Relaxed crystal structures

CaMn4Al8 (I4/mmm), relaxed in r2SCAN:
{"group": "I4/mmm", "cell": {"a": 8.946, "c": 5.117}, "sites": [["Ca", "2a", 0, 0, 0], ["Mn", "8f", 0.25, 0.25, 0.25], ["Al", "8i", 0.3421, 0, 0], ["Al", "8j", 0.2758, 0.5, 0]]}

ScOs4Al8 (I4/mmm), relaxed in r2SCAN:
{"group": "I4/mmm", "cell": {"a": 3.135, "c": 38.712}, "sites": [["Sc", "2a", 0, 0, 0], ["Os", "4e", 0, 0, 0.0899], ["Os", "4e", 0, 0, 0.3039], ["Al", "4e", 0, 0, 0.4468], ["Al", "4e", 0, 0, 0.3771], ["Al", "4e", 0, 0, 0.1613], ["Al", "4e", 0, 0, 0.2308]]}

CaMn4Al8H (I4/mmm), relaxed in r2SCAN:
{"group": "I4/mmm", "cell": {"a": 8.974, "c": 5.065}, "sites": [["Ca", "2a", 0, 0, 0], ["Mn", "8f", 0.25, 0.25, 0.25], ["Al", "8i", 0.3408, 0, 0], ["Al", "8j", 0.2756, 0.5, 0], ["H", "2b", 0, 0, 0.5]]}

CaTc4Al8 (I4/mmm), relaxed in r2SCAN:
{"group": "I4/mmm", "cell": {"a": 8.997, "c": 5.202}, "sites": [["Ca", "2a", 0, 0, 0], ["Tc", "8f", 0.25, 0.25, 0.25], ["Al", "8i", 0.3428, 0, 0], ["Al", "8j", 0.2737, 0.5, 0]]}

LaRe4Al8 (I4/mmm), relaxed in PBE:
{"group": "I4/mmm", "cell": {"a": 9.147, "c": 5.223}, "sites": [["La", "2a", 0, 0, 0], ["Re", "8f", 0.25, 0.25, 0.25], ["Al", "8i", 0.3472, 0, 0], ["Al", "8j", 0.2813, 0.5, 0]]}
